Relaxed surfaces of Ga7Cu2Co (P4/mnc)

Miller indices refer to the conventional cell with roughly a = 6.3 Å, c = 14.9 Å. A slab's termination, or an adsorbate's site, needn't be the most stable one. Unless it was free, the lattice is the bulk crystal's, which may come from another functional.

A (001) slab (4 Co, 8 Cu and 28 Ga atoms), relaxed in RPBE with the first 20 atoms held:
40
Lattice="6.4448 0 0 0 6.4448 0 0 0 28.3179" pbc="T T F"
Co 0 0 6.041
Ga 1.669 1.629 6.192
Ga 4.815 1.669 6.192
Ga 1.629 4.776 6.192
Ga 4.776 4.815 6.192
Co 3.222 3.222 7.239
Ga 0 0 8.369
Ga 3.723 1.311 8.814
Ga 1.311 2.722 8.814
Ga 5.133 3.723 8.814
Ga 2.722 5.133 8.814
Cu 1.751 0.553 10.344
Cu 5.892 1.751 10.344
Cu 0.553 4.693 10.344
Cu 4.693 5.892 10.344
Ga 3.779 1.329 11.855
Ga 1.329 2.666 11.855
Ga 5.116 3.779 11.855
Ga 2.666 5.116 11.855
Ga 0 0 12.376
Co 3.222 3.222 13.399
Ga 2.229 0.997 14.187
Ga 5.447 2.229 14.187
Ga 0.997 4.216 14.187
Ga 4.216 5.447 14.187
Co 0 0 14.86
Ga 3.222 3.222 15.917
Ga 4.604 0.555 16.532
Ga 0.555 1.841 16.532
Ga 5.89 4.604 16.532
Ga 1.841 5.89 16.532
Cu 2.714 1.455 17.928
Cu 4.99 2.714 17.928
Cu 1.455 3.731 17.928
Cu 3.731 4.99 17.928
Ga 4.611 0.677 19.641
Ga 0.677 1.834 19.641
Ga 5.768 4.611 19.641
Ga 1.834 5.768 19.641
Ga 3.222 3.222 20.244

A (001) slab (4 Co, 8 Cu and 28 Ga atoms), relaxed in RPBE with the first 20 atoms held:
40
Lattice="6.4448 0 0 0 6.4448 0 0 0 28.3179" pbc="T T F"
Ga 3.222 3.222 5.56
Ga 4.601 0.641 6.232
Ga 0.641 1.844 6.232
Ga 5.804 4.601 6.232
Ga 1.844 5.804 6.232
Cu 2.696 1.46 7.903
Cu 4.985 2.696 7.903
Cu 1.46 3.749 7.903
Cu 3.749 4.985 7.903
Ga 4.552 0.557 9.362
Ga 0.557 1.893 9.362
Ga 5.888 4.552 9.362
Ga 1.893 5.888 9.362
Ga 3.222 3.222 9.883
Co 0 0 10.949
Ga 2.246 0.976 11.662
Ga 5.469 2.246 11.662
Ga 0.976 4.198 11.662
Ga 4.198 5.469 11.662
Co 3.222 3.222 12.376
Ga 0 0 13.425
Ga 3.782 1.348 13.98
Ga 1.348 2.663 13.98
Ga 5.097 3.782 13.98
Ga 2.663 5.097 13.98
Cu 1.747 0.55 15.465
Cu 5.895 1.747 15.465
Cu 0.55 4.698 15.465
Cu 4.698 5.895 15.465
Ga 3.721 1.308 17.003
Ga 1.308 2.723 17.003
Ga 5.137 3.721 17.003
Ga 2.723 5.137 17.003
Ga 0 0 17.447
Co 3.222 3.222 18.574
Ga 1.67 1.629 19.624
Ga 4.816 1.67 19.624
Ga 1.629 4.775 19.624
Ga 4.775 4.816 19.624
Co 0 0 19.774

A (001) slab with H added as an adsorbate (4 Co, 8 Cu, 28 Ga and 1 H atoms), relaxed in RPBE with the first 20 atoms held:
41
Lattice="6.4448 0 0 0 6.4448 0 0 0 28.3179" pbc="T T F"
Ga 3.222 3.222 5.56
Ga 4.601 0.641 6.232
Ga 0.641 1.844 6.232
Ga 5.804 4.601 6.232
Ga 1.844 5.804 6.232
Cu 2.696 1.46 7.903
Cu 4.985 2.696 7.903
Cu 1.46 3.749 7.903
Cu 3.749 4.985 7.903
Ga 4.552 0.557 9.362
Ga 0.557 1.893 9.362
Ga 5.888 4.552 9.362
Ga 1.893 5.888 9.362
Ga 3.222 3.222 9.883
Co 0 0 10.949
Ga 2.246 0.976 11.662
Ga 5.469 2.246 11.662
Ga 0.976 4.198 11.662
Ga 4.198 5.469 11.662
Co 3.222 3.222 12.376
Ga 0 0.001 13.409
Ga 3.778 1.352 13.974
Ga 1.348 2.666 13.97
Ga 5.095 3.779 13.972
Ga 2.665 5.098 13.969
Cu 1.73 0.562 15.449
Cu 5.883 1.731 15.447
Cu 0.562 4.716 15.447
Cu 4.717 5.884 15.443
Ga 1.32 2.746 16.941
Ga 5.135 3.7 16.949
Ga 2.75 5.128 16.941
Ga 3.703 1.312 16.951
Ga 0 0.001 17.412
Co 3.221 3.225 18.568
Ga 1.657 1.616 19.559
Ga 4.832 1.662 19.565
Ga 1.612 4.787 19.556
Ga 4.781 4.837 19.563
Co 0.001 0 19.795
H 0.034 6.419 21.301

A (001) slab with CO added as an adsorbate (1 C, 4 Co, 8 Cu, 28 Ga and 1 O atoms), relaxed in RPBE with the first 20 atoms held:
42
Lattice="6.4448 0 0 0 6.4448 0 0 0 28.3179" pbc="T T F"
Ga 3.222 3.222 5.56
Ga 4.601 0.641 6.232
Ga 0.641 1.844 6.232
Ga 5.804 4.601 6.232
Ga 1.844 5.804 6.232
Cu 2.696 1.46 7.903
Cu 4.985 2.696 7.903
Cu 1.46 3.749 7.903
Cu 3.749 4.985 7.903
Ga 4.552 0.557 9.362
Ga 0.557 1.893 9.362
Ga 5.888 4.552 9.362
Ga 1.893 5.888 9.362
Ga 3.222 3.222 9.883
Co 0 0 10.949
Ga 2.246 0.976 11.662
Ga 5.469 2.246 11.662
Ga 0.976 4.198 11.662
Ga 4.198 5.469 11.662
Co 3.222 3.222 12.376
Ga 0 0 13.409
Ga 3.776 1.338 13.955
Ga 1.337 2.669 13.954
Ga 5.108 3.776 13.954
Ga 2.669 5.109 13.954
Cu 1.718 0.582 15.441
Cu 5.863 1.719 15.441
Cu 0.582 4.726 15.441
Cu 4.726 5.864 15.44
Ga 3.69 1.319 16.896
Ga 1.32 2.755 16.896
Ga 5.125 3.69 16.895
Ga 2.755 5.125 16.895
Ga 0 0 17.39
Co 3.222 3.222 18.537
Ga 1.601 4.755 19.449
Ga 4.754 4.844 19.449
Ga 1.689 1.601 19.45
Ga 4.844 1.69 19.451
Co 0 -0.001 19.851
C 0.002 6.438 21.603
O 0.002 6.436 22.769

A (112) slab (12 Co, 24 Cu and 84 Ga atoms), relaxed in RPBE with the first 48 atoms held:
120
Lattice="9.1143 0 0 0 17.7613 0 0 0 25.8741" pbc="T T F"
Ga 1.732 3.646 10.945
Ga 7.382 12.527 10.945
Ga 7.382 0.084 11.017
Ga 0.898 6.305 10.981
Ga 3.659 6.305 10.981
Ga 1.732 8.964 11.017
Ga 5.455 15.186 10.981
Ga 8.216 15.186 10.981
Cu 2.928 1.43 11.709
Ga 8.169 8.56 11.693
Cu 6.186 10.311 11.709
Ga 0.945 17.441 11.693
Ga 4.557 3.609 12.024
Ga 4.557 12.489 12.024
Ga 6.836 5.597 12.166
Ga 2.279 14.478 12.166
Cu 5.405 1.029 12.38
Cu 3.71 9.91 12.38
Ga 7.382 2.677 12.568
Co 0 4.524 12.571
Ga 5.502 8 12.631
Ga 1.732 11.557 12.568
Co 0 13.405 12.571
Ga 3.612 16.88 12.631
Ga 0.945 2.272 13.243
Ga 8.169 11.153 13.243
Co 4.557 5.748 13.303
Ga 2.825 7.596 13.307
Co 4.557 14.629 13.303
Ga 6.29 16.476 13.307
Cu 8.267 0.363 13.494
Cu 0.848 9.243 13.494
Ga 2.279 4.675 13.708
Ga 6.836 13.556 13.708
Ga 0 6.664 13.85
Ga 0 15.544 13.85
Ga 3.612 1.712 14.181
Cu 7.485 8.842 14.165
Ga 5.502 10.593 14.181
Cu 1.629 17.723 14.165
Ga 6.29 1.308 14.857
Ga 5.455 3.967 14.893
Ga 8.216 3.967 14.893
Ga 6.29 6.626 14.929
Ga 2.825 10.189 14.857
Ga 0.898 12.848 14.893
Ga 3.659 12.848 14.893
Ga 2.825 15.506 14.929
Ga 2.952 2.313 6.857
Ga 6.161 11.194 6.858
Ga 5.357 8.573 7.305
Ga 3.761 17.456 7.306
Ga 5.593 2.162 7.693
Ga 3.518 11.038 7.689
Cu 7.664 3.674 7.972
Cu 1.45 12.556 7.972
Ga 9.087 5.84 8.234
Ga 0.025 14.72 8.234
Ga 5.57 4.86 8.316
Ga 3.549 13.726 8.343
Cu 1.062 3.381 8.369
Ga 2.223 7.757 8.422
Cu 8.052 12.26 8.369
Ga 6.89 16.638 8.422
Ga 8.27 1.347 8.479
Ga 2.88 5.06 8.467
Ga 0.844 10.228 8.48
Ga 6.237 13.943 8.462
Co 4.447 6.942 8.803
Co 4.666 15.821 8.804
Ga 1.756 0.919 9.113
Ga 7.357 9.798 9.112
Co 0.012 8.057 9.451
Co 9.103 16.938 9.451
Cu 3.656 2.713 9.586
Ga 6.821 6.982 9.607
Cu 5.459 11.595 9.585
Ga 2.292 15.863 9.6
Ga 4.63 0.233 9.971
Ga 4.483 9.115 9.968
Cu 6.14 2.399 10.296
Ga 8.132 3.985 10.345
Cu 2.975 11.282 10.295
Ga 0.982 12.866 10.345
Ga 3.575 6.287 15.529
Ga 5.54 15.168 15.529
Cu 1.582 7.871 15.579
Cu 7.531 16.754 15.578
Ga 9.041 1.158 15.904
Ga 0.074 10.038 15.906
Ga 2.265 3.29 16.274
Cu 8.213 7.558 16.289
Ga 6.851 12.171 16.267
Cu 0.901 16.44 16.288
Co 4.569 2.215 16.423
Co 4.546 11.096 16.423
Ga 2.801 0.473 16.762
Ga 6.314 9.355 16.762
Co 9.005 3.332 17.07
Co 0.11 12.211 17.071
Ga 5.402 0.045 17.395
Ga 7.434 5.21 17.412
Ga 3.713 8.925 17.394
Ga 1.677 14.093 17.407
Ga 6.782 2.515 17.452
Ga 1.008 5.427 17.531
Cu 5.619 6.893 17.505
Ga 2.334 11.396 17.452
Cu 3.495 15.772 17.505
Ga 4.532 4.433 17.64
Ga 4.584 13.313 17.64
Ga 8.101 14.293 17.558
Cu 3.107 6.597 17.902
Cu 6.007 15.478 17.902
Ga 1.039 8.115 18.185
Ga 8.078 16.991 18.181
Ga 0.796 1.697 18.568
Ga 8.314 10.58 18.569
Ga 7.511 7.959 19.016
Ga 1.605 16.84 19.017

A (112) slab with H added as an adsorbate (12 Co, 24 Cu, 84 Ga and 1 H atoms), relaxed in RPBE with the first 60 atoms held:
121
Lattice="9.1143 0 0 0 17.7613 0 0 0 25.8741" pbc="T T F"
Ga 2.952 2.313 5.607
Ga 6.161 11.194 5.608
Ga 5.357 8.573 6.055
Ga 3.761 17.456 6.056
Ga 5.593 2.162 6.443
Ga 3.518 11.038 6.439
Cu 7.664 3.674 6.722
Cu 1.45 12.556 6.722
Ga 9.087 5.84 6.984
Ga 0.025 14.72 6.984
Cu 1.062 3.381 7.119
Ga 5.57 4.86 7.066
Cu 8.052 12.26 7.119
Ga 3.549 13.726 7.093
Ga 8.27 1.347 7.229
Ga 2.88 5.06 7.217
Ga 2.223 7.757 7.172
Ga 0.844 10.228 7.23
Ga 6.237 13.943 7.212
Ga 6.89 16.638 7.172
Co 4.447 6.942 7.553
Co 4.666 15.821 7.554
Ga 1.756 0.919 7.863
Ga 7.357 9.798 7.862
Co 0.012 8.057 8.201
Co 9.103 16.938 8.201
Cu 3.656 2.713 8.336
Cu 5.459 11.595 8.335
Ga 2.292 15.863 8.35
Ga 6.821 6.982 8.357
Ga 4.63 0.233 8.721
Ga 4.483 9.115 8.718
Cu 6.14 2.399 9.046
Cu 2.975 11.282 9.045
Ga 8.132 3.985 9.095
Ga 0.982 12.866 9.095
Ga 1.732 3.646 9.695
Ga 0.898 6.305 9.731
Ga 3.659 6.305 9.731
Ga 7.382 12.527 9.695
Ga 5.455 15.186 9.731
Ga 8.216 15.186 9.731
Ga 7.382 0.084 9.767
Ga 1.732 8.964 9.767
Ga 8.169 8.56 10.443
Ga 0.945 17.441 10.443
Cu 2.928 1.43 10.459
Cu 6.186 10.311 10.459
Ga 4.557 3.609 10.774
Ga 4.557 12.489 10.774
Ga 6.836 5.597 10.916
Ga 2.279 14.478 10.916
Cu 5.405 1.029 11.13
Cu 3.71 9.91 11.13
Ga 7.382 2.677 11.318
Co 0 4.524 11.321
Ga 1.732 11.557 11.318
Co 0 13.405 11.321
Ga 5.502 8 11.381
Ga 3.612 16.88 11.381
Ga 0.919 2.288 11.982
Co 4.579 5.781 12.012
Ga 2.756 7.543 11.961
Ga 8.196 11.164 11.99
Co 4.534 14.663 12.007
Ga 6.347 16.436 11.959
Cu 8.227 0.39 12.256
Cu 0.896 9.275 12.259
Ga 6.818 13.543 12.523
Ga 2.296 4.653 12.556
Ga 9.107 6.673 12.629
Ga 9.111 15.546 12.628
Cu 7.485 8.862 12.93
Cu 1.638 17.753 12.896
Ga 3.526 1.781 12.981
Ga 5.581 10.646 12.971
Ga 5.417 3.924 13.517
Ga 3.668 12.798 13.5
Ga 8.284 4.108 13.609
Ga 0.836 12.979 13.624
Ga 6.146 1.054 13.667
Ga 6.359 6.569 13.685
Ga 2.976 9.888 13.682
Ga 2.757 15.438 13.696
Ga 3.685 6.436 14.235
Ga 5.431 15.296 14.226
Cu 7.545 16.711 14.327
Cu 1.54 7.809 14.353
Ga 9.015 1.211 14.617
Ga 0.106 10.093 14.606
Cu 8.178 7.616 15.139
Ga 6.828 12.215 15.079
Cu 0.911 16.521 15.07
Co 4.56 2.24 15.178
Ga 2.279 3.321 15.168
Co 4.553 11.118 15.162
Ga 2.778 0.506 15.53
Ga 6.33 9.38 15.537
Co 9.007 3.384 15.777
Co 0.09 12.266 15.863
Ga 8.164 14.51 15.921
Ga 0.958 5.59 16.027
Ga 6.792 2.552 16.088
Ga 2.344 11.468 16.057
Ga 7.422 5.22 16.187
Cu 5.639 6.941 16.235
Ga 1.706 14.142 16.2
Ga 5.347 0.101 16.289
Ga 4.567 4.496 16.327
Ga 3.774 8.99 16.311
Ga 4.563 13.37 16.322
Cu 3.509 15.828 16.255
Cu 3.11 6.632 16.602
Cu 6.024 15.505 16.593
Ga 1.072 8.167 16.999
Ga 8.044 17.057 16.989
Ga 8.339 10.442 17.247
Ga 0.744 1.73 17.312
H 8.831 12.344 17.367
Ga 1.593 16.873 17.824
Ga 7.505 7.952 17.991

A (112) slab with H added as an adsorbate (12 Co, 24 Cu, 84 Ga and 1 H atoms), relaxed in RPBE with the first 60 atoms held:
121
Lattice="9.1143 0 0 0 17.7613 0 0 0 25.8741" pbc="T T F"
Ga 2.952 2.313 5.607
Ga 6.161 11.194 5.608
Ga 5.357 8.573 6.055
Ga 3.761 17.456 6.056
Ga 5.593 2.162 6.443
Ga 3.518 11.038 6.439
Cu 7.664 3.674 6.722
Cu 1.45 12.556 6.722
Ga 9.087 5.84 6.984
Ga 0.025 14.72 6.984
Cu 1.062 3.381 7.119
Ga 5.57 4.86 7.066
Cu 8.052 12.26 7.119
Ga 3.549 13.726 7.093
Ga 8.27 1.347 7.229
Ga 2.88 5.06 7.217
Ga 2.223 7.757 7.172
Ga 0.844 10.228 7.23
Ga 6.237 13.943 7.212
Ga 6.89 16.638 7.172
Co 4.447 6.942 7.553
Co 4.666 15.821 7.554
Ga 1.756 0.919 7.863
Ga 7.357 9.798 7.862
Co 0.012 8.057 8.201
Co 9.103 16.938 8.201
Cu 3.656 2.713 8.336
Cu 5.459 11.595 8.335
Ga 2.292 15.863 8.35
Ga 6.821 6.982 8.357
Ga 4.63 0.233 8.721
Ga 4.483 9.115 8.718
Cu 6.14 2.399 9.046
Cu 2.975 11.282 9.045
Ga 8.132 3.985 9.095
Ga 0.982 12.866 9.095
Ga 1.732 3.646 9.695
Ga 0.898 6.305 9.731
Ga 3.659 6.305 9.731
Ga 7.382 12.527 9.695
Ga 5.455 15.186 9.731
Ga 8.216 15.186 9.731
Ga 7.382 0.084 9.767
Ga 1.732 8.964 9.767
Ga 8.169 8.56 10.443
Ga 0.945 17.441 10.443
Cu 2.928 1.43 10.459
Cu 6.186 10.311 10.459
Ga 4.557 3.609 10.774
Ga 4.557 12.489 10.774
Ga 6.836 5.597 10.916
Ga 2.279 14.478 10.916
Cu 5.405 1.029 11.13
Cu 3.71 9.91 11.13
Ga 7.382 2.677 11.318
Co 0 4.524 11.321
Ga 1.732 11.557 11.318
Co 0 13.405 11.321
Ga 5.502 8 11.381
Ga 3.612 16.88 11.381
Ga 0.92 2.254 11.993
Co 4.577 5.777 12.01
Ga 2.762 7.55 11.96
Ga 8.194 11.171 11.976
Co 4.546 14.662 12.003
Ga 6.365 16.43 11.969
Cu 8.227 0.4 12.264
Cu 0.89 9.276 12.253
Ga 2.283 4.642 12.527
Ga 9.109 6.671 12.629
Ga 6.821 13.539 12.564
Ga 0.009 15.555 12.615
Cu 7.474 8.88 12.892
Ga 3.519 1.725 12.984
Ga 5.582 10.659 12.975
Cu 1.604 17.699 13.014
Ga 5.418 3.898 13.494
Ga 3.708 12.808 13.516
Ga 8.277 4.108 13.596
Ga 0.833 12.997 13.614
Ga 6.15 1.018 13.689
Ga 6.334 6.577 13.697
Ga 2.968 9.924 13.671
Ga 2.748 15.441 13.667
Ga 3.653 6.39 14.226
Ga 5.438 15.334 14.228
Cu 1.563 7.828 14.331
Cu 7.626 16.702 14.367
Ga 0.09 10.097 14.606
Ga 9.015 1.209 14.675
Ga 2.264 3.329 15.089
Cu 8.203 7.63 15.056
Co 4.556 2.235 15.177
Co 4.553 11.116 15.174
Ga 6.83 12.208 15.169
Cu 0.985 16.469 15.309
Ga 6.346 9.393 15.516
Ga 2.77 0.524 15.563
Co 8.994 3.423 15.775
Co 0.106 12.265 15.779
Ga 6.782 2.569 16.075
Ga 0.955 5.595 16.081
Ga 2.316 11.413 16.09
Ga 8.156 14.456 16.073
Cu 3.508 15.8 16.134
Ga 7.409 5.25 16.198
Ga 1.706 14.083 16.21
Ga 5.321 0.093 16.307
Ga 4.554 4.489 16.322
Cu 5.622 6.946 16.253
Ga 3.784 8.986 16.3
Ga 4.527 13.354 16.332
Cu 3.106 6.637 16.591
Cu 5.986 15.472 16.614
Ga 1.079 8.206 16.955
Ga 7.928 17.057 16.981
Ga 8.399 10.61 17.319
Ga 0.744 2.04 17.424
Ga 7.537 7.998 17.797
Ga 1.284 17.33 17.779
H 1.874 16.572 19.024

A (112) slab with CO added as an adsorbate (1 C, 12 Co, 24 Cu, 84 Ga and 1 O atoms), relaxed in RPBE with the first 60 atoms held:
122
Lattice="9.1143 0 0 0 17.7613 0 0 0 25.8741" pbc="T T F"
Ga 2.952 2.313 5.607
Ga 6.161 11.194 5.608
Ga 5.357 8.573 6.055
Ga 3.761 17.456 6.056
Ga 5.593 2.162 6.443
Ga 3.518 11.038 6.439
Cu 7.664 3.674 6.722
Cu 1.45 12.556 6.722
Ga 9.087 5.84 6.984
Ga 0.025 14.72 6.984
Cu 1.062 3.381 7.119
Ga 5.57 4.86 7.066
Cu 8.052 12.26 7.119
Ga 3.549 13.726 7.093
Ga 8.27 1.347 7.229
Ga 2.88 5.06 7.217
Ga 2.223 7.757 7.172
Ga 0.844 10.228 7.23
Ga 6.237 13.943 7.212
Ga 6.89 16.638 7.172
Co 4.447 6.942 7.553
Co 4.666 15.821 7.554
Ga 1.756 0.919 7.863
Ga 7.357 9.798 7.862
Co 0.012 8.057 8.201
Co 9.103 16.938 8.201
Cu 3.656 2.713 8.336
Cu 5.459 11.595 8.335
Ga 2.292 15.863 8.35
Ga 6.821 6.982 8.357
Ga 4.63 0.233 8.721
Ga 4.483 9.115 8.718
Cu 6.14 2.399 9.046
Cu 2.975 11.282 9.045
Ga 8.132 3.985 9.095
Ga 0.982 12.866 9.095
Ga 1.732 3.646 9.695
Ga 0.898 6.305 9.731
Ga 3.659 6.305 9.731
Ga 7.382 12.527 9.695
Ga 5.455 15.186 9.731
Ga 8.216 15.186 9.731
Ga 7.382 0.084 9.767
Ga 1.732 8.964 9.767
Ga 8.169 8.56 10.443
Ga 0.945 17.441 10.443
Cu 2.928 1.43 10.459
Cu 6.186 10.311 10.459
Ga 4.557 3.609 10.774
Ga 4.557 12.489 10.774
Ga 6.836 5.597 10.916
Ga 2.279 14.478 10.916
Cu 5.405 1.029 11.13
Cu 3.71 9.91 11.13
Ga 7.382 2.677 11.318
Co 0 4.524 11.321
Ga 1.732 11.557 11.318
Co 0 13.405 11.321
Ga 5.502 8 11.381
Ga 3.612 16.88 11.381
Ga 0.914 2.285 11.991
Co 4.585 5.778 12.011
Ga 2.775 7.556 11.96
Ga 8.192 11.17 11.991
Co 4.536 14.661 12.007
Ga 6.345 16.432 11.965
Cu 8.224 0.385 12.242
Cu 0.883 9.268 12.244
Ga 2.3 4.654 12.536
Ga 6.82 13.538 12.547
Ga 0.005 6.658 12.627
Ga 0.003 15.56 12.633
Cu 7.487 8.87 12.904
Cu 1.641 17.757 12.94
Ga 3.534 1.812 12.962
Ga 5.595 10.64 12.992
Ga 5.458 3.945 13.528
Ga 3.719 12.814 13.523
Ga 8.25 4.072 13.634
Ga 0.843 12.99 13.605
Ga 6.142 1.03 13.673
Ga 6.343 6.614 13.681
Ga 2.958 9.974 13.651
Ga 2.741 15.44 13.678
Ga 3.685 6.41 14.233
Ga 5.418 15.301 14.234
Cu 1.582 7.867 14.31
Cu 7.547 16.691 14.348
Ga 8.966 1.232 14.572
Ga 0.098 10.095 14.619
Cu 8.195 7.671 15.099
Cu 0.905 16.5 15.134
Co 4.555 2.238 15.16
Ga 2.307 3.329 15.159
Co 4.557 11.13 15.176
Ga 6.845 12.21 15.153
Ga 2.843 0.432 15.45
Ga 6.321 9.415 15.61
Ga 0.934 5.707 15.703
Co 0.115 12.267 15.771
Co 9.038 3.397 16.023
Ga 8.182 14.482 15.991
Ga 6.738 2.605 16.071
Ga 7.353 5.319 16.069
Ga 2.324 11.437 16.098
Ga 1.7 14.101 16.194
Cu 3.516 15.786 16.2
Ga 5.359 0.093 16.299
Cu 5.554 6.994 16.273
Ga 3.721 8.986 16.265
Ga 4.559 13.359 16.337
Ga 4.555 4.506 16.359
Cu 3.053 6.617 16.597
Cu 6.018 15.483 16.607
Ga 1.052 8.17 17.023
Ga 8.008 17.015 17.028
Ga 0.824 1.241 17.121
Ga 8.374 10.62 17.312
C 0.132 3.706 17.745
Ga 7.496 8.007 17.882
Ga 1.695 16.622 18.035
O 0.219 3.982 18.88

A (112) slab (12 Co, 24 Cu and 84 Ga atoms), relaxed in RPBE with the first 60 atoms held:
120
Lattice="9.1143 0 0 0 17.7613 0 0 0 25.8741" pbc="T T F"
Ga 2.952 2.313 5.607
Ga 6.161 11.194 5.608
Ga 5.357 8.573 6.055
Ga 3.761 17.456 6.056
Ga 5.593 2.162 6.443
Ga 3.518 11.038 6.439
Cu 7.664 3.674 6.722
Cu 1.45 12.556 6.722
Ga 9.087 5.84 6.984
Ga 0.025 14.72 6.984
Cu 1.062 3.381 7.119
Ga 5.57 4.86 7.066
Cu 8.052 12.26 7.119
Ga 3.549 13.726 7.093
Ga 8.27 1.347 7.229
Ga 2.88 5.06 7.217
Ga 2.223 7.757 7.172
Ga 0.844 10.228 7.23
Ga 6.237 13.943 7.212
Ga 6.89 16.638 7.172
Co 4.447 6.942 7.553
Co 4.666 15.821 7.554
Ga 1.756 0.919 7.863
Ga 7.357 9.798 7.862
Co 0.012 8.057 8.201
Co 9.103 16.938 8.201
Cu 3.656 2.713 8.336
Cu 5.459 11.595 8.335
Ga 2.292 15.863 8.35
Ga 6.821 6.982 8.357
Ga 4.63 0.233 8.721
Ga 4.483 9.115 8.718
Cu 6.14 2.399 9.046
Cu 2.975 11.282 9.045
Ga 8.132 3.985 9.095
Ga 0.982 12.866 9.095
Ga 1.732 3.646 9.695
Ga 0.898 6.305 9.731
Ga 3.659 6.305 9.731
Ga 7.382 12.527 9.695
Ga 5.455 15.186 9.731
Ga 8.216 15.186 9.731
Ga 7.382 0.084 9.767
Ga 1.732 8.964 9.767
Ga 8.169 8.56 10.443
Ga 0.945 17.441 10.443
Cu 2.928 1.43 10.459
Cu 6.186 10.311 10.459
Ga 4.557 3.609 10.774
Ga 4.557 12.489 10.774
Ga 6.836 5.597 10.916
Ga 2.279 14.478 10.916
Cu 5.405 1.029 11.13
Cu 3.71 9.91 11.13
Ga 7.382 2.677 11.318
Co 0 4.524 11.321
Ga 1.732 11.557 11.318
Co 0 13.405 11.321
Ga 5.502 8 11.381
Ga 3.612 16.88 11.381
Ga 0.914 2.284 11.969
Co 4.584 5.781 12.014
Ga 2.759 7.544 11.959
Ga 8.2 11.166 11.969
Co 4.53 14.662 12.015
Ga 6.356 16.425 11.959
Cu 8.218 0.397 12.262
Cu 0.897 9.278 12.262
Ga 2.295 4.646 12.547
Ga 6.818 13.527 12.548
Ga 9.107 6.676 12.625
Ga 0.007 15.557 12.624
Cu 1.638 0.001 12.897
Cu 7.477 8.882 12.896
Ga 3.525 1.79 12.975
Ga 5.589 10.669 12.975
Ga 5.429 3.912 13.507
Ga 3.687 12.792 13.508
Ga 8.299 4.121 13.619
Ga 0.816 13.001 13.619
Ga 6.133 1.027 13.679
Ga 6.341 6.579 13.7
Ga 2.981 9.91 13.679
Ga 2.773 15.459 13.701
Ga 3.665 6.408 14.233
Ga 5.447 15.293 14.234
Cu 1.564 7.822 14.339
Cu 7.551 16.702 14.339
Ga 9.012 1.215 14.619
Ga 0.103 10.096 14.619
Cu 8.208 7.616 15.058
Cu 0.906 16.496 15.059
Co 4.558 2.236 15.176
Ga 2.276 3.326 15.158
Co 4.559 11.117 15.177
Ga 6.84 12.205 15.158
Ga 2.765 0.503 15.496
Ga 6.351 9.384 15.5
Co 9.004 3.393 15.793
Co 0.113 12.273 15.793
Ga 6.784 2.565 16.081
Ga 0.969 5.568 16.116
Ga 2.332 11.444 16.082
Ga 8.146 14.449 16.114
Ga 7.425 5.235 16.231
Ga 1.691 14.115 16.232
Ga 5.323 0.109 16.313
Ga 4.563 4.49 16.326
Cu 5.633 6.937 16.254
Ga 3.792 8.99 16.312
Ga 4.553 13.371 16.326
Cu 3.481 15.818 16.255
Cu 3.112 6.638 16.599
Cu 6.003 15.518 16.6
Ga 1.075 8.193 16.955
Ga 8.039 17.072 16.956
Ga 0.722 1.728 17.318
Ga 8.396 10.607 17.319
Ga 7.534 8.003 17.794
Ga 1.582 16.885 17.791
